Relaxed structures from a DFT study of an adlayer of PF3 on Ni-terminated δ-Ni2Si(100) (axes b < a < c)

They can include metastable forms and reference structures, such as a clean host or a free molecule. Learned potentials proposed many of the starting structures, and made any amorphous part.

A slab (F3Ni48PSi24), relaxed in rev-vdW-DF2 with the first 32 atoms held:
76
Lattice="10.2355 0 0 -0.551 10.2207 0 0 0 22.5" pbc="T T F"
Ni 0.311 1.679 6
Ni 7.85 4.234 6
Ni 5.154 6.789 6
Ni 2.457 9.344 6
Ni 4.737 0.949 6.646
Ni 2.041 3.504 6.646
Ni 9.58 6.059 6.646
Ni 6.883 8.614 6.646
Si 9.008 0.055 6.872
Si 6.311 2.61 6.872
Si 3.615 5.165 6.872
Si 0.918 7.72 6.872
Si 2.542 1.332 7.232
Si -0.155 3.887 7.232
Si 7.384 6.443 7.232
Si 4.687 8.998 7.232
Ni 8.507 2.226 7.459
Ni 5.81 4.782 7.459
Ni 3.114 7.337 7.459
Ni 0.417 9.892 7.459
Ni 6.777 0.401 8.104
Ni 4.081 2.956 8.104
Ni 1.384 5.511 8.104
Ni 8.923 8.067 8.104
Ni 0.762 2.154 8.508
Ni 8.3 4.709 8.508
Ni 5.604 7.264 8.508
Ni 2.907 9.819 8.508
Ni 9.268 0.329 9.154
Ni 6.571 2.884 9.154
Ni 3.874 5.439 9.154
Ni 1.178 7.994 9.154
Si 4.994 1.226 9.326
Si 2.298 3.779 9.343
Si 9.841 6.331 9.343
Si 7.146 8.886 9.326
Si 8.726 2.457 9.796
Si 6.035 5.02 9.787
Si 3.338 7.573 9.791
Si 0.643 10.129 9.787
Ni 2.773 1.58 9.922
Ni 0.077 4.132 9.924
Ni 7.619 6.687 9.922
Ni 4.92 9.243 9.91
Ni 4.487 3.405 10.536
Ni 1.803 5.954 10.542
Ni 9.349 8.497 10.536
Ni 7.18 0.826 10.581
Ni 0.348 1.715 11.043
Ni 7.885 4.272 11.043
Ni 5.192 6.827 11.05
Ni 2.492 9.384 11.05
Ni 4.718 0.925 11.547
Ni 6.86 8.593 11.547
Ni 2.014 3.479 11.573
Ni 9.556 6.032 11.573
Si 2.523 1.309 12.247
Ni 8.484 2.202 12.22
Si 6.242 2.535 12.233
Ni 5.778 4.748 12.22
Si 7.362 6.423 12.247
Ni 3.089 7.31 12.224
Si 4.674 8.984 12.229
Ni 0.386 9.858 12.22
Si 8.386 10.202 12.233
Si -0.173 3.868 12.256
Si 3.54 5.092 12.279
Si 0.85 7.642 12.279
Ni 4.04 2.912 12.888
Ni 1.343 5.468 12.904
Ni 8.881 8.024 12.888
Ni 6.743 0.365 12.976
P 6.691 0.31 15.043
F 5.33 0.61 15.789
F 6.507 9.185 15.789
F 7.614 1.279 15.882

A slab (F3Ni48PSi24), relaxed in rev-vdW-DF2 with the first 32 atoms held:
76
Lattice="10.2355 0 0 -0.551 10.2207 0 0 0 22.5" pbc="T T F"
Ni 0.311 1.679 6
Ni 7.85 4.234 6
Ni 5.154 6.789 6
Ni 2.457 9.344 6
Ni 4.737 0.949 6.646
Ni 2.041 3.504 6.646
Ni 9.58 6.059 6.646
Ni 6.883 8.614 6.646
Si 9.008 0.055 6.872
Si 6.311 2.61 6.872
Si 3.615 5.165 6.872
Si 0.918 7.72 6.872
Si 2.542 1.332 7.232
Si -0.155 3.887 7.232
Si 7.384 6.443 7.232
Si 4.687 8.998 7.232
Ni 8.507 2.226 7.459
Ni 5.81 4.782 7.459
Ni 3.114 7.337 7.459
Ni 0.417 9.892 7.459
Ni 6.777 0.401 8.104
Ni 4.081 2.956 8.104
Ni 1.384 5.511 8.104
Ni 8.923 8.067 8.104
Ni 0.762 2.154 8.508
Ni 8.3 4.709 8.508
Ni 5.604 7.264 8.508
Ni 2.907 9.819 8.508
Ni 9.268 0.329 9.154
Ni 6.571 2.884 9.154
Ni 3.874 5.439 9.154
Ni 1.178 7.994 9.154
Si 4.994 1.226 9.327
Si 2.298 3.779 9.344
Si 9.841 6.331 9.344
Si 7.146 8.886 9.328
Si 8.726 2.458 9.796
Si 6.035 5.02 9.787
Si 3.338 7.574 9.791
Si 0.643 10.13 9.788
Ni 2.773 1.58 9.923
Ni 0.077 4.132 9.925
Ni 7.619 6.687 9.923
Ni 4.92 9.243 9.912
Ni 4.488 3.405 10.536
Ni 1.804 5.954 10.542
Ni 9.349 8.497 10.536
Ni 7.181 0.826 10.58
Ni 0.349 1.716 11.043
Ni 7.885 4.273 11.044
Ni 5.192 6.828 11.051
Ni 2.492 9.385 11.051
Ni 4.718 0.925 11.549
Ni 2.015 3.48 11.574
Ni 9.557 6.032 11.574
Ni 6.86 8.594 11.55
Si 2.524 1.31 12.248
Ni 8.485 2.203 12.22
Si 6.243 2.537 12.229
Ni 5.778 4.75 12.22
Si 7.363 6.424 12.249
Ni 3.089 7.311 12.224
Si 4.675 8.986 12.233
Ni 0.386 9.858 12.221
Si 8.387 10.202 12.233
Si -0.172 3.869 12.257
Si 3.541 5.093 12.281
Si 0.85 7.643 12.28
Ni 4.041 2.913 12.888
Ni 1.343 5.469 12.905
Ni 8.881 8.025 12.889
Ni 6.744 0.368 12.976
P 6.719 0.349 15.045
F 5.376 0.685 15.807
F 7.67 1.322 15.848
F 6.528 9.236 15.812

A slab (F3Ni48PSi24), relaxed in rev-vdW-DF2 with the first 32 atoms held:
76
Lattice="10.2355 0 0 -0.551 10.2207 0 0 0 22.5" pbc="T T F"
Ni 0.311 1.679 6
Ni 7.85 4.234 6
Ni 5.154 6.789 6
Ni 2.457 9.344 6
Ni 4.737 0.949 6.646
Ni 2.041 3.504 6.646
Ni 9.58 6.059 6.646
Ni 6.883 8.614 6.646
Si 9.008 0.055 6.872
Si 6.311 2.61 6.872
Si 3.615 5.165 6.872
Si 0.918 7.72 6.872
Si 2.542 1.332 7.232
Si -0.155 3.887 7.232
Si 7.384 6.443 7.232
Si 4.687 8.998 7.232
Ni 8.507 2.226 7.459
Ni 5.81 4.782 7.459
Ni 3.114 7.337 7.459
Ni 0.417 9.892 7.459
Ni 6.777 0.401 8.104
Ni 4.081 2.956 8.104
Ni 1.384 5.511 8.104
Ni 8.923 8.067 8.104
Ni 0.762 2.154 8.508
Ni 8.3 4.709 8.508
Ni 5.604 7.264 8.508
Ni 2.907 9.819 8.508
Ni 9.268 0.329 9.154
Ni 6.571 2.884 9.154
Ni 3.874 5.439 9.154
Ni 1.178 7.994 9.154
Si 4.994 1.226 9.326
Si 2.298 3.779 9.342
Si 9.841 6.331 9.343
Si 7.146 8.886 9.326
Si 8.726 2.457 9.796
Si 6.035 5.02 9.787
Si 3.338 7.573 9.791
Si 0.643 10.129 9.787
Ni 2.773 1.58 9.922
Ni 0.077 4.132 9.924
Ni 7.619 6.687 9.922
Ni 4.92 9.243 9.91
Ni 4.487 3.405 10.536
Ni 1.803 5.954 10.542
Ni 9.349 8.497 10.536
Ni 7.18 0.826 10.581
Ni 0.348 1.715 11.043
Ni 7.885 4.272 11.043
Ni 5.192 6.827 11.05
Ni 2.492 9.385 11.05
Ni 4.717 0.925 11.547
Ni 6.86 8.593 11.547
Ni 2.014 3.479 11.572
Ni 9.556 6.032 11.573
Si 2.523 1.309 12.247
Ni 8.484 2.202 12.22
Si 6.242 2.536 12.233
Ni 5.778 4.748 12.22
Si 7.362 6.423 12.247
Ni 3.089 7.311 12.224
Si 4.674 8.984 12.229
Ni 0.386 9.858 12.22
Si 8.386 10.202 12.234
Si -0.173 3.868 12.256
Si 3.54 5.093 12.279
Si 0.85 7.642 12.279
Ni 4.04 2.912 12.888
Ni 1.343 5.468 12.904
Ni 8.881 8.024 12.888
Ni 6.743 0.365 12.976
P 6.688 0.314 15.043
F 5.325 0.615 15.786
F 6.502 9.191 15.792
F 7.609 1.284 15.882

A slab (F3Ni48PSi24), relaxed in rev-vdW-DF2 with the first 32 atoms held:
76
Lattice="10.2355 0 0 -0.551 10.2207 0 0 0 22.5" pbc="T T F"
Ni 0.311 1.679 6
Ni 7.85 4.234 6
Ni 5.154 6.789 6
Ni 2.457 9.344 6
Ni 4.737 0.949 6.646
Ni 2.041 3.504 6.646
Ni 9.58 6.059 6.646
Ni 6.883 8.614 6.646
Si 9.008 0.055 6.872
Si 6.311 2.61 6.872
Si 3.615 5.165 6.872
Si 0.918 7.72 6.872
Si 2.542 1.332 7.232
Si -0.155 3.887 7.232
Si 7.384 6.443 7.232
Si 4.687 8.998 7.232
Ni 8.507 2.226 7.459
Ni 5.81 4.782 7.459
Ni 3.114 7.337 7.459
Ni 0.417 9.892 7.459
Ni 6.777 0.401 8.104
Ni 4.081 2.956 8.104
Ni 1.384 5.511 8.104
Ni 8.923 8.067 8.104
Ni 0.762 2.154 8.508
Ni 8.3 4.709 8.508
Ni 5.604 7.264 8.508
Ni 2.907 9.819 8.508
Ni 9.268 0.329 9.154
Ni 6.571 2.884 9.154
Ni 3.874 5.439 9.154
Ni 1.178 7.994 9.154
Si 5.001 1.22 9.326
Si 2.297 3.781 9.326
Si 9.837 6.334 9.343
Si 7.144 8.886 9.342
Si 8.733 2.464 9.787
Si 6.029 5.013 9.796
Si 3.338 7.575 9.787
Si 0.641 10.128 9.791
Ni 2.774 1.577 9.91
Ni 0.077 4.135 9.922
Ni 7.616 6.687 9.924
Ni 4.922 9.242 9.922
Ni 7.204 0.831 10.536
Ni 1.791 5.96 10.536
Ni 9.342 8.509 10.542
Ni 4.483 3.381 10.58
Ni 7.887 4.27 11.043
Ni 5.188 6.828 11.043
Ni 0.347 1.719 11.05
Ni 2.495 9.382 11.05
Ni 4.714 0.928 11.547
Ni 2.021 3.48 11.548
Ni 9.553 6.035 11.573
Ni 6.86 8.587 11.573
Si 2.529 1.319 12.229
Ni 8.476 2.192 12.22
Si 6.241 2.537 12.233
Si -0.173 3.865 12.247
Ni 5.787 4.758 12.22
Si 3.545 5.091 12.233
Ni 3.081 7.304 12.22
Si 4.666 8.978 12.247
Ni 0.392 9.866 12.224
Si 7.366 6.424 12.256
Si 0.844 7.648 12.279
Si 8.389 10.197 12.279
Ni 6.735 0.359 12.888
Ni 1.344 5.467 12.888
Ni 8.882 8.023 12.904
Ni 4.047 2.92 12.976
P 4.001 2.867 15.043
F 4.374 1.524 15.789
F 2.641 3.164 15.793
F 4.923 3.84 15.879

A slab (F3Ni48PSi24), relaxed in rev-vdW-DF2 with the first 32 atoms held:
76
Lattice="10.2355 0 0 -0.551 10.2207 0 0 0 22.5" pbc="T T F"
Ni 0.311 1.679 6
Ni 7.85 4.234 6
Ni 5.154 6.789 6
Ni 2.457 9.344 6
Ni 4.737 0.949 6.646
Ni 2.041 3.504 6.646
Ni 9.58 6.059 6.646
Ni 6.883 8.614 6.646
Si 9.008 0.055 6.872
Si 6.311 2.61 6.872
Si 3.615 5.165 6.872
Si 0.918 7.72 6.872
Si 2.542 1.332 7.232
Si -0.155 3.887 7.232
Si 7.384 6.443 7.232
Si 4.687 8.998 7.232
Ni 8.507 2.226 7.459
Ni 5.81 4.782 7.459
Ni 3.114 7.337 7.459
Ni 0.417 9.892 7.459
Ni 6.777 0.401 8.104
Ni 4.081 2.956 8.104
Ni 1.384 5.511 8.104
Ni 8.923 8.067 8.104
Ni 0.762 2.154 8.508
Ni 8.3 4.709 8.508
Ni 5.604 7.264 8.508
Ni 2.907 9.819 8.508
Ni 9.268 0.329 9.154
Ni 6.571 2.884 9.154
Ni 3.874 5.439 9.154
Ni 1.178 7.994 9.154
Si 4.998 1.22 9.342
Si 2.304 3.775 9.326
Si 9.836 6.337 9.326
Si 7.14 8.889 9.343
Si 8.731 2.463 9.791
Si 6.036 5.019 9.787
Si 3.333 7.568 9.796
Si 0.642 10.13 9.787
Ni 2.777 1.577 9.922
Ni 0.078 4.133 9.91
Ni 7.616 6.69 9.922
Ni 4.919 9.242 9.924
Ni 7.197 0.843 10.542
Ni 4.507 3.386 10.536
Ni 9.33 8.515 10.536
Ni 1.787 5.936 10.58
Ni 5.191 6.825 11.043
Ni 2.491 9.383 11.043
Ni 0.35 1.716 11.05
Ni 7.886 4.274 11.05
Ni 2.018 3.483 11.547
Ni 9.56 6.035 11.548
Ni 4.714 0.921 11.573
Ni 6.857 8.59 11.573
Si 2.52 1.313 12.247
Ni 8.482 2.2 12.224
Si -0.167 3.874 12.23
Ni 5.779 4.747 12.22
Si 3.545 5.092 12.231
Si 7.366 6.42 12.247
Ni 3.091 7.313 12.22
Si 0.849 7.646 12.233
Ni 0.385 9.859 12.22
Si 6.243 2.532 12.279
Si 4.67 8.979 12.256
Si 8.383 10.203 12.279
Ni 6.736 0.358 12.904
Ni 4.039 2.914 12.887
Ni 8.883 8.022 12.888
Ni 1.351 5.476 12.976
P 1.314 5.425 15.044
F 1.702 4.086 15.789
F -0.044 5.712 15.8
F 2.233 6.407 15.873

A slab (F6Ni48P2Si24), relaxed in rev-vdW-DF2 with the first 32 atoms held:
80
Lattice="10.2355 0 0 -0.551 10.2207 0 0 0 22.5" pbc="T T F"
Ni 0.311 1.679 6
Ni 7.85 4.234 6
Ni 5.154 6.789 6
Ni 2.457 9.344 6
Ni 4.737 0.949 6.646
Ni 2.041 3.504 6.646
Ni 9.58 6.059 6.646
Ni 6.883 8.614 6.646
Si 9.008 0.055 6.872
Si 6.311 2.61 6.872
Si 3.615 5.165 6.872
Si 0.918 7.72 6.872
Si 2.542 1.332 7.232
Si -0.155 3.887 7.232
Si 7.384 6.443 7.232
Si 4.687 8.998 7.232
Ni 8.507 2.226 7.459
Ni 5.81 4.782 7.459
Ni 3.114 7.337 7.459
Ni 0.417 9.892 7.459
Ni 6.777 0.401 8.104
Ni 4.081 2.956 8.104
Ni 1.384 5.511 8.104
Ni 8.923 8.067 8.104
Ni 0.762 2.154 8.508
Ni 8.3 4.709 8.508
Ni 5.604 7.264 8.508
Ni 2.907 9.819 8.508
Ni 9.268 0.329 9.154
Ni 6.571 2.884 9.154
Ni 3.874 5.439 9.154
Ni 1.178 7.994 9.154
Si 4.998 1.224 9.322
Si 2.295 3.781 9.318
Si 9.837 6.331 9.338
Si 7.146 8.883 9.317
Si 8.725 2.459 9.796
Si 6.03 5.012 9.796
Si 3.339 7.577 9.786
Si 0.644 10.129 9.787
Ni 2.774 1.579 9.909
Ni 0.075 4.133 9.919
Ni 7.617 6.685 9.918
Ni 4.921 9.243 9.911
Ni 1.792 5.967 10.537
Ni 9.355 8.498 10.538
Ni 7.186 0.82 10.575
Ni 4.478 3.387 10.575
Ni 7.885 4.272 11.041
Ni 0.342 1.714 11.051
Ni 5.189 6.822 11.051
Ni 2.497 9.387 11.052
Ni 4.723 0.934 11.543
Ni 2.014 3.481 11.536
Ni 6.863 8.588 11.534
Ni 9.556 6.033 11.569
Si 2.53 1.319 12.223
Ni 8.475 2.204 12.23
Si 6.235 2.531 12.248
Si -0.174 3.866 12.247
Ni 5.789 4.75 12.235
Si 3.549 5.102 12.182
Si 7.363 6.422 12.245
Ni 3.087 7.315 12.23
Si 4.676 8.986 12.226
Ni 0.396 9.863 12.232
Si 8.397 10.205 12.198
Si 0.847 7.644 12.279
Ni 1.35 5.465 12.883
Ni 8.88 8.028 12.884
Ni 6.757 0.353 12.967
Ni 4.031 2.934 12.967
P 6.868 0.138 15.024
P 3.832 3.043 15.03
F 3.022 4.26 15.638
F 6.993 9.047 15.595
F 3.099 1.89 15.819
F 5.548 0.092 15.89
F 7.668 1.186 15.89
F 5.114 3.16 15.945

A slab (F6Ni48P2Si24), relaxed in rev-vdW-DF2 with the first 32 atoms held:
80
Lattice="10.2355 0 0 -0.551 10.2207 0 0 0 22.5" pbc="T T F"
Ni 0.311 1.679 6
Ni 7.85 4.234 6
Ni 5.154 6.789 6
Ni 2.457 9.344 6
Ni 4.737 0.949 6.646
Ni 2.041 3.504 6.646
Ni 9.58 6.059 6.646
Ni 6.883 8.614 6.646
Si 9.008 0.055 6.872
Si 6.311 2.61 6.872
Si 3.615 5.165 6.872
Si 0.918 7.72 6.872
Si 2.542 1.332 7.232
Si -0.155 3.887 7.232
Si 7.384 6.443 7.232
Si 4.687 8.998 7.232
Ni 8.507 2.226 7.459
Ni 5.81 4.782 7.459
Ni 3.114 7.337 7.459
Ni 0.417 9.892 7.459
Ni 6.777 0.401 8.104
Ni 4.081 2.956 8.104
Ni 1.384 5.511 8.104
Ni 8.923 8.067 8.104
Ni 0.762 2.154 8.508
Ni 8.3 4.709 8.508
Ni 5.604 7.264 8.508
Ni 2.907 9.819 8.508
Ni 9.268 0.329 9.154
Ni 6.571 2.884 9.154
Ni 3.874 5.439 9.154
Ni 1.178 7.994 9.154
Si 4.998 1.224 9.322
Si 2.295 3.781 9.318
Si 9.837 6.331 9.338
Si 7.146 8.883 9.317
Si 8.725 2.459 9.796
Si 6.031 5.012 9.796
Si 3.339 7.577 9.786
Si 0.644 10.129 9.787
Ni 2.774 1.579 9.91
Ni 0.075 4.133 9.919
Ni 7.617 6.685 9.918
Ni 4.921 9.243 9.912
Ni 1.792 5.967 10.537
Ni 9.355 8.499 10.538
Ni 7.187 0.819 10.575
Ni 4.478 3.387 10.575
Ni 7.885 4.272 11.041
Ni 0.342 1.714 11.051
Ni 5.189 6.822 11.051
Ni 2.497 9.387 11.052
Ni 4.723 0.934 11.544
Ni 2.014 3.48 11.537
Ni 6.863 8.588 11.535
Ni 9.556 6.033 11.57
Si 2.53 1.319 12.226
Ni 8.476 2.204 12.23
Si 6.236 2.531 12.246
Si -0.174 3.866 12.248
Ni 5.79 4.75 12.235
Si 3.549 5.103 12.18
Si 7.364 6.422 12.246
Ni 3.087 7.316 12.23
Si 4.676 8.986 12.227
Ni 0.397 9.863 12.232
Si 8.397 10.205 12.198
Si 0.847 7.645 12.279
Ni 1.351 5.465 12.883
Ni 8.88 8.028 12.884
Ni 6.757 0.355 12.967
Ni 4.032 2.936 12.967
P 6.873 0.148 15.025
P 3.858 3.06 15.031
F 3.093 4.303 15.644
F 6.989 9.055 15.602
F 3.103 1.933 15.837
F 5.555 0.119 15.895
F 7.685 1.194 15.882
F 5.156 3.146 15.928

A slab (F6Ni48P2Si24), relaxed in rev-vdW-DF2 with the first 32 atoms held:
80
Lattice="10.2355 0 0 -0.551 10.2207 0 0 0 22.5" pbc="T T F"
Ni 0.311 1.679 6
Ni 7.85 4.234 6
Ni 5.154 6.789 6
Ni 2.457 9.344 6
Ni 4.737 0.949 6.646
Ni 2.041 3.504 6.646
Ni 9.58 6.059 6.646
Ni 6.883 8.614 6.646
Si 9.008 0.055 6.872
Si 6.311 2.61 6.872
Si 3.615 5.165 6.872
Si 0.918 7.72 6.872
Si 2.542 1.332 7.232
Si -0.155 3.887 7.232
Si 7.384 6.443 7.232
Si 4.687 8.998 7.232
Ni 8.507 2.226 7.459
Ni 5.81 4.782 7.459
Ni 3.114 7.337 7.459
Ni 0.417 9.892 7.459
Ni 6.777 0.401 8.104
Ni 4.081 2.956 8.104
Ni 1.384 5.511 8.104
Ni 8.923 8.067 8.104
Ni 0.762 2.154 8.508
Ni 8.3 4.709 8.508
Ni 5.604 7.264 8.508
Ni 2.907 9.819 8.508
Ni 9.268 0.329 9.154
Ni 6.571 2.884 9.154
Ni 3.874 5.439 9.154
Ni 1.178 7.994 9.154
Si 4.992 1.226 9.317
Si 2.298 3.775 9.338
Si 9.842 6.328 9.318
Si 7.144 8.89 9.322
Si 8.727 2.457 9.796
Si 6.035 5.021 9.787
Si 3.341 7.574 9.786
Si 0.635 10.124 9.796
Ni 2.772 1.578 9.918
Ni 0.078 4.13 9.919
Ni 7.618 6.688 9.909
Ni 4.92 9.244 9.911
Ni 4.489 3.411 10.538
Ni 1.817 5.943 10.537
Ni 7.173 0.832 10.575
Ni 9.332 8.486 10.575
Ni 0.348 1.716 11.041
Ni 7.884 4.266 11.051
Ni 5.194 6.831 11.052
Ni 2.488 9.382 11.051
Ni 4.712 0.928 11.535
Ni 9.558 6.031 11.536
Ni 6.869 8.6 11.543
Ni 2.016 3.479 11.569
Si 2.523 1.311 12.245
Ni 8.487 2.194 12.23
Si 6.245 2.546 12.197
Si -0.175 3.867 12.247
Ni 5.782 4.76 12.232
Si 7.372 6.43 12.223
Ni 3.094 7.309 12.23
Si 0.859 7.652 12.182
Si 4.676 8.986 12.227
Ni 0.387 9.869 12.235
Si 8.383 10.195 12.247
Si 3.543 5.09 12.279
Ni 4.045 2.911 12.884
Ni 1.339 5.475 12.883
Ni 6.732 0.379 12.967
Ni 8.904 8.016 12.967
P 6.518 0.485 15.025
P 9.026 7.824 15.03
F 5.176 1.095 15.599
F 0.048 7.077 15.636
F 7.913 7.032 15.821
F 7.528 1.339 15.883
F 9.079 9.11 15.944
F 5.993 9.387 15.895

A slab (F6Ni48P2Si24), relaxed in rev-vdW-DF2 with the first 32 atoms held:
80
Lattice="10.2355 0 0 -0.551 10.2207 0 0 0 22.5" pbc="T T F"
Ni 0.311 1.679 6
Ni 7.85 4.234 6
Ni 5.154 6.789 6
Ni 2.457 9.344 6
Ni 4.737 0.949 6.646
Ni 2.041 3.504 6.646
Ni 9.58 6.059 6.646
Ni 6.883 8.614 6.646
Si 9.008 0.055 6.872
Si 6.311 2.61 6.872
Si 3.615 5.165 6.872
Si 0.918 7.72 6.872
Si 2.542 1.332 7.232
Si -0.155 3.887 7.232
Si 7.384 6.443 7.232
Si 4.687 8.998 7.232
Ni 8.507 2.226 7.459
Ni 5.81 4.782 7.459
Ni 3.114 7.337 7.459
Ni 0.417 9.892 7.459
Ni 6.777 0.401 8.104
Ni 4.081 2.956 8.104
Ni 1.384 5.511 8.104
Ni 8.923 8.067 8.104
Ni 0.762 2.154 8.508
Ni 8.3 4.709 8.508
Ni 5.604 7.264 8.508
Ni 2.907 9.819 8.508
Ni 9.268 0.329 9.154
Ni 6.571 2.884 9.154
Ni 3.874 5.439 9.154
Ni 1.178 7.994 9.154
Si 5 1.218 9.318
Si 2.301 3.779 9.322
Si 9.834 6.336 9.317
Si 7.14 8.886 9.338
Si 8.734 2.464 9.787
Si 6.028 5.014 9.796
Si 3.334 7.567 9.795
Si 0.642 10.131 9.787
Ni 2.776 1.578 9.909
Ni 0.077 4.134 9.912
Ni 7.614 6.688 9.918
Ni 4.92 9.24 9.919
Ni 7.21 0.833 10.538
Ni 9.331 8.521 10.537
Ni 4.489 3.376 10.576
Ni 1.78 5.943 10.575
Ni 5.19 6.826 11.04
Ni 0.352 1.721 11.052
Ni 7.881 4.271 11.051
Ni 2.491 9.377 11.051
Ni 4.716 0.921 11.536
Ni 2.026 3.49 11.544
Ni 9.554 6.038 11.535
Ni 6.859 8.589 11.569
Si 2.529 1.32 12.222
Ni 8.487 2.199 12.23
Si 6.252 2.541 12.185
Si -0.166 3.877 12.229
Ni 5.78 4.759 12.235
Si 3.541 5.085 12.246
Si 7.365 6.421 12.245
Ni 3.094 7.305 12.23
Si 0.852 7.657 12.193
Si 4.668 8.978 12.247
Ni 0.389 9.87 12.232
Si 8.385 10.2 12.279
Ni 6.733 0.365 12.883
Ni 8.888 8.022 12.884
Ni 4.06 2.906 12.967
Ni 1.339 5.491 12.967
P 4.169 2.707 15.03
P 1.138 5.618 15.025
F 5.407 1.933 15.641
F -0.187 6.264 15.601
F 3.035 1.937 15.812
F 4.243 3.99 15.948
F 1.141 4.31 15.91
F 2.171 6.46 15.869

A slab (F9Ni48P3Si24), relaxed in rev-vdW-DF2 with the first 32 atoms held:
84
Lattice="10.2355 0 0 -0.551 10.2207 0 0 0 22.5" pbc="T T F"
Ni 0.311 1.679 6
Ni 7.85 4.234 6
Ni 5.154 6.789 6
Ni 2.457 9.344 6
Ni 4.737 0.949 6.646
Ni 2.041 3.504 6.646
Ni 9.58 6.059 6.646
Ni 6.883 8.614 6.646
Si 9.008 0.055 6.872
Si 6.311 2.61 6.872
Si 3.615 5.165 6.872
Si 0.918 7.72 6.872
Si 2.542 1.332 7.232
Si -0.155 3.887 7.232
Si 7.384 6.443 7.232
Si 4.687 8.998 7.232
Ni 8.507 2.226 7.459
Ni 5.81 4.782 7.459
Ni 3.114 7.337 7.459
Ni 0.417 9.892 7.459
Ni 6.777 0.401 8.104
Ni 4.081 2.956 8.104
Ni 1.384 5.511 8.104
Ni 8.923 8.067 8.104
Ni 0.762 2.154 8.508
Ni 8.3 4.709 8.508
Ni 5.604 7.264 8.508
Ni 2.907 9.819 8.508
Ni 9.268 0.329 9.154
Ni 6.571 2.884 9.154
Ni 3.874 5.439 9.154
Ni 1.178 7.994 9.154
Si 4.998 1.222 9.321
Si 2.296 3.776 9.303
Si 9.838 6.328 9.303
Si 7.142 8.889 9.321
Si 8.726 2.457 9.794
Si 6.03 5.014 9.795
Si 3.342 7.578 9.782
Si 0.638 10.124 9.795
Ni 2.775 1.577 9.906
Ni 0.076 4.13 9.903
Ni 7.616 6.688 9.906
Ni 4.92 9.243 9.921
Ni 1.805 5.956 10.531
Ni 7.18 0.826 10.571
Ni 4.478 3.394 10.574
Ni 9.339 8.487 10.574
Ni 0.342 1.714 11.05
Ni 7.884 4.267 11.051
Ni 5.19 6.829 11.054
Ni 2.495 9.383 11.054
Ni 4.72 0.938 11.543
Ni 2.013 3.483 11.518
Ni 9.56 6.03 11.518
Ni 6.873 8.596 11.543
Si 2.528 1.319 12.22
Ni 8.479 2.197 12.236
Si 6.237 2.545 12.212
Si -0.178 3.863 12.224
Ni 5.791 4.761 12.245
Si 3.551 5.101 12.184
Si 7.371 6.428 12.219
Ni 3.093 7.315 12.241
Si 0.858 7.653 12.183
Si 4.683 8.993 12.241
Ni 0.398 9.872 12.245
Si 8.396 10.197 12.212
Ni 1.345 5.471 12.86
Ni 6.757 0.379 12.969
Ni 4.024 2.937 12.959
Ni 8.907 8.009 12.959
P 6.874 0.502 15.039
P 3.636 3.082 14.994
P 9.072 7.628 14.994
F 2.216 3.646 15.413
F 9.712 6.241 15.412
F 8.269 0.253 15.74
F 6.551 1.882 15.741
F 3.624 1.79 15.9
F 4.511 4.01 15.918
F 7.782 7.546 15.9
F -0.283 8.551 15.918
F 5.443 9.794 15.96

A slab (F9Ni48P3Si24), relaxed in rev-vdW-DF2 with the first 32 atoms held:
84
Lattice="10.2355 0 0 -0.551 10.2207 0 0 0 22.5" pbc="T T F"
Ni 0.311 1.679 6
Ni 7.85 4.234 6
Ni 5.154 6.789 6
Ni 2.457 9.344 6
Ni 4.737 0.949 6.646
Ni 2.041 3.504 6.646
Ni 9.58 6.059 6.646
Ni 6.883 8.614 6.646
Si 9.008 0.055 6.872
Si 6.311 2.61 6.872
Si 3.615 5.165 6.872
Si 0.918 7.72 6.872
Si 2.542 1.332 7.232
Si -0.155 3.887 7.232
Si 7.384 6.443 7.232
Si 4.687 8.998 7.232
Ni 8.507 2.226 7.459
Ni 5.81 4.782 7.459
Ni 3.114 7.337 7.459
Ni 0.417 9.892 7.459
Ni 6.777 0.401 8.104
Ni 4.081 2.956 8.104
Ni 1.384 5.511 8.104
Ni 8.923 8.067 8.104
Ni 0.762 2.154 8.508
Ni 8.3 4.709 8.508
Ni 5.604 7.264 8.508
Ni 2.907 9.819 8.508
Ni 9.268 0.329 9.154
Ni 6.571 2.884 9.154
Ni 3.874 5.439 9.154
Ni 1.178 7.994 9.154
Si 4.998 1.222 9.321
Si 2.296 3.776 9.302
Si 9.838 6.328 9.302
Si 7.142 8.889 9.321
Si 8.725 2.457 9.795
Si 6.031 5.014 9.795
Si 3.343 7.578 9.782
Si 0.637 10.125 9.795
Ni 2.774 1.577 9.906
Ni 0.076 4.13 9.903
Ni 7.616 6.688 9.906
Ni 4.92 9.243 9.92
Ni 1.806 5.956 10.531
Ni 7.18 0.826 10.572
Ni 4.479 3.394 10.574
Ni 9.338 8.488 10.574
Ni 0.342 1.714 11.051
Ni 7.884 4.266 11.051
Ni 5.19 6.829 11.054
Ni 2.495 9.383 11.054
Ni 4.719 0.938 11.543
Ni 2.013 3.483 11.517
Ni 9.56 6.03 11.517
Ni 6.874 8.595 11.543
Si 2.528 1.32 12.221
Ni 8.478 2.196 12.237
Si 6.236 2.544 12.216
Si -0.178 3.862 12.223
Ni 5.792 4.761 12.245
Si 3.551 5.102 12.179
Si 7.372 6.428 12.22
Ni 3.093 7.315 12.241
Si 0.859 7.653 12.179
Si 4.682 8.992 12.238
Ni 0.397 9.873 12.245
Si 8.395 10.197 12.216
Ni 1.345 5.471 12.86
Ni 6.754 0.377 12.969
Ni 4.024 2.939 12.96
Ni 8.909 8.008 12.96
P 6.843 0.471 15.041
P 3.641 3.107 14.994
P 9.095 7.631 14.994
F 2.238 3.715 15.409
F 9.779 6.262 15.407
F 8.225 0.206 15.761
F 6.513 1.84 15.76
F 3.592 1.823 15.911
F 4.542 4.018 15.91
F 7.815 7.51 15.909
F -0.281 8.578 15.913
F 5.393 9.751 15.932
